Relaxed surfaces of BaOs2B2 (I4/mmm)

Miller indices refer to the conventional cell with roughly a = 4.0 Å, c = 11.2 Å. A slab's termination, or an adsorbate's site, needn't be the most stable one. Unless it was free, the lattice is the bulk crystal's, which may come from another functional.

A (001) slab with OH added as an adsorbate (8 B, 4 Ba, 1 H, 1 O and 8 Os atoms), relaxed in RPBE with the first 13 atoms held:
22
Lattice="5.7846 0 0 0 5.7846 0 0 0 27.1438" pbc="T T F"
Ba 0 0 6.994
B 2.892 0 8.918
B 0 2.892 8.918
Os 1.45 1.45 9.488
Os 4.335 1.45 9.488
Os 1.45 4.335 9.488
Os 4.335 4.335 9.488
B 2.892 2.892 10.046
B 0 0 10.096
Ba 2.892 0 12.322
Ba 0 2.892 12.322
B 2.892 2.892 14.547
B 0 0 14.598
Os 1.43 1.46 15.146
Os 4.355 1.46 15.146
Os 1.437 4.334 15.129
Os 4.347 4.334 15.129
B 2.892 0.001 15.632
B 0 2.906 16.109
Ba 2.892 2.735 17.704
O 0 3.065 17.702
H 0 4.04 17.761

A (001) slab with OH added as an adsorbate (8 B, 4 Ba, 1 H, 1 O and 8 Os atoms), relaxed in RPBE with the first 13 atoms held:
22
Lattice="5.7846 0 0 0 5.7846 0 0 0 27.1438" pbc="T T F"
Ba 0 0 6.994
B 2.892 0 8.918
B 0 2.892 8.918
Os 1.45 1.45 9.488
Os 4.335 1.45 9.488
Os 1.45 4.335 9.488
Os 4.335 4.335 9.488
B 2.892 2.892 10.046
B 0 0 10.096
Ba 2.892 0 12.322
Ba 0 2.892 12.322
B 2.892 2.892 14.547
B 0 0 14.598
Os 1.447 1.445 15.146
Os 4.338 1.445 15.146
Os 1.446 4.336 15.148
Os 4.338 4.336 15.148
B 2.892 0.001 15.711
B 0 2.89 15.716
Ba 2.892 2.998 18.093
O 2.892 4.737 19.635
H 2.892 5.108 20.528

A (001) slab (8 B, 4 Ba and 8 Os atoms), relaxed in RPBE with the first 13 atoms held:
20
Lattice="5.7846 0 0 0 5.7846 0 0 0 27.1438" pbc="T T F"
Ba 0 0 6.994
B 2.892 0 8.918
B 0 2.892 8.918
Os 1.45 1.45 9.488
Os 4.335 1.45 9.488
Os 1.45 4.335 9.488
Os 4.335 4.335 9.488
B 2.892 2.892 10.046
B 0 0 10.096
Ba 2.892 0 12.322
Ba 0 2.892 12.322
B 2.892 2.892 14.547
B 0 0 14.598
Os 1.443 1.444 15.148
Os 4.341 1.444 15.148
Os 1.443 4.34 15.149
Os 4.341 4.34 15.149
B 0 2.892 15.72
B 2.892 5.784 15.714
Ba 2.892 2.874 17.648
